Relaxed structures: CaFI on Mo0.25W0.75Te2

In the stack, the two sheets are strained by up to about 3% to share a cell.

The stack (Ca32F32I32Mo6Te48W18), relaxed in r2SCAN+rVV10:
168
Lattice="14.2724 0 0 2.8723 18.066 0 0 0 27.3251" pbc="T T F"
Te 3.488 2.011 6.99
Te 7.055 2.008 6.996
Te 10.62 2.01 7
Te 14.185 2.009 6.986
Te 1.583 5.026 6.985
Te 5.157 5.022 6.99
Te 8.722 5.025 6.997
Te 12.286 5.023 6.995
Te 3.252 8.033 6.984
Te 6.827 8.031 6.998
Te 10.388 8.031 6.996
Te 13.955 8.032 6.995
Te 4.926 11.046 6.986
Te 8.489 11.044 6.997
Te 12.058 11.045 6.996
Te 15.62 11.046 6.987
Te 3.017 14.058 6.99
Te 6.594 14.051 6.989
Te 10.156 14.056 7.002
Te 13.723 14.052 6.994
Te 4.687 17.069 6.985
Te 8.264 17.066 6.993
Te 11.823 17.067 6.998
Te 15.393 17.067 6.991
W 1.674 3.007 8.786
W 5.252 3.006 8.797
W 8.811 3.007 8.803
W 12.39 3.005 8.799
Mo 3.349 6.014 8.784
W 6.915 6.01 8.804
Mo 10.483 6.016 8.802
W 14.052 6.011 8.799
W 1.45 9.03 8.793
W 5.015 9.027 8.789
W 8.588 9.029 8.806
W 12.149 9.026 8.801
W 3.115 12.032 8.786
Mo 6.682 12.039 8.798
W 10.253 12.032 8.804
Mo 13.819 12.037 8.8
W 4.793 15.048 8.784
W 11.926 15.049 8.803
W 8.344 15.052 8.803
W 15.481 15.052 8.798
Mo 2.878 18.062 8.792
W 6.457 18.052 8.789
Mo 10.016 18.061 8.805
W 13.591 18.051 8.802
Te 3.477 2.008 10.587
Te 7.051 2.014 10.613
Te 10.623 2.007 10.604
Te 14.197 2.012 10.601
Te 1.595 5.026 10.589
Te 5.144 5.022 10.605
Te 8.722 5.027 10.61
Te 12.29 5.019 10.61
Te 3.252 8.029 10.583
Te 6.817 8.036 10.608
Te 10.39 8.031 10.609
Te 13.962 8.033 10.606
Te 4.915 11.042 10.592
Te 8.486 11.05 10.612
Te 12.061 11.042 10.608
Te 15.632 11.048 10.6
Te 13.727 14.049 10.611
Te 3.028 14.057 10.584
Te 6.581 14.051 10.606
Te 10.156 14.059 10.605
Te 4.687 17.066 10.582
Te 8.255 17.07 10.614
Te 11.825 17.067 10.608
Te 15.4 17.067 10.611
I 7.446 0.167 14.497
I 12.971 1.296 14.503
I 4.248 2.436 14.514
I 9.769 3.558 14.499
I 1.02 4.679 14.52
I 6.566 5.818 14.498
I 12.091 6.948 14.498
I 3.353 8.075 14.528
I 8.882 9.2 14.496
I 14.407 10.329 14.503
I 5.685 11.469 14.515
I 11.205 12.591 14.499
I 2.456 13.712 14.52
I 8.003 14.851 14.498
I 13.527 15.98 14.497
I 4.79 17.108 14.528
Ca 9.325 6.38 16.15
Ca 10.761 15.413 16.15
Ca 10.211 0.733 16.15
Ca 1.47 1.863 16.155
Ca 7.004 2.993 16.151
Ca 12.532 4.121 16.152
Ca 3.795 5.25 16.155
Ca 14.854 7.509 16.154
Ca 6.119 8.638 16.153
Ca 11.647 9.766 16.15
Ca 2.906 10.896 16.155
Ca 8.44 12.026 16.151
Ca 13.968 13.154 16.152
Ca 5.231 14.283 16.155
Ca 16.29 16.542 16.154
Ca 7.555 17.67 16.153
F 0.308 0.171 17.405
F 3.078 0.736 17.414
F 5.843 1.299 17.405
F 8.608 1.864 17.412
F 11.373 2.429 17.404
F 14.138 2.991 17.415
F 2.633 3.558 17.405
F 5.401 4.124 17.414
F 8.165 4.687 17.404
F 10.93 5.252 17.412
F 13.695 5.817 17.405
F 2.189 6.38 17.414
F 4.957 6.944 17.405
F 7.722 7.51 17.413
F 10.487 8.074 17.404
F 13.252 8.638 17.414
F 1.745 9.204 17.405
F 4.514 9.769 17.414
F 7.279 10.332 17.405
F 10.044 10.897 17.412
F 12.809 11.462 17.404
F 15.574 12.024 17.415
F 4.069 12.591 17.405
F 6.837 13.157 17.414
F 9.601 13.72 17.404
F 12.366 14.285 17.412
F 15.131 14.85 17.405
F 3.625 15.413 17.414
F 6.394 15.977 17.405
F 9.158 16.543 17.413
F 11.923 17.107 17.404
F 14.688 17.671 17.414
Ca 7.446 0.169 18.666
Ca 12.977 1.298 18.667
Ca 4.237 2.427 18.666
Ca 9.768 3.556 18.666
Ca 1.027 4.685 18.665
Ca 6.56 5.814 18.667
Ca 12.09 6.944 18.666
Ca 3.35 8.073 18.665
Ca 8.882 9.202 18.666
Ca 14.413 10.331 18.667
Ca 5.673 11.46 18.666
Ca 11.204 12.589 18.666
Ca 2.463 13.718 18.665
Ca 7.996 14.847 18.667
Ca 13.526 15.977 18.666
Ca 4.786 17.106 18.665
I 10.212 0.734 20.313
I 1.472 1.863 20.313
I 7.003 2.993 20.313
I 12.535 4.122 20.313
I 3.794 5.251 20.313
I 9.326 6.38 20.313
I 14.858 7.509 20.313
I 6.117 8.638 20.313
I 11.648 9.767 20.313
I 2.908 10.896 20.313
I 8.439 12.026 20.313
I 13.971 13.155 20.313
I 5.23 14.284 20.313
I 10.762 15.413 20.313
I 16.294 16.542 20.313
I 7.553 17.671 20.313
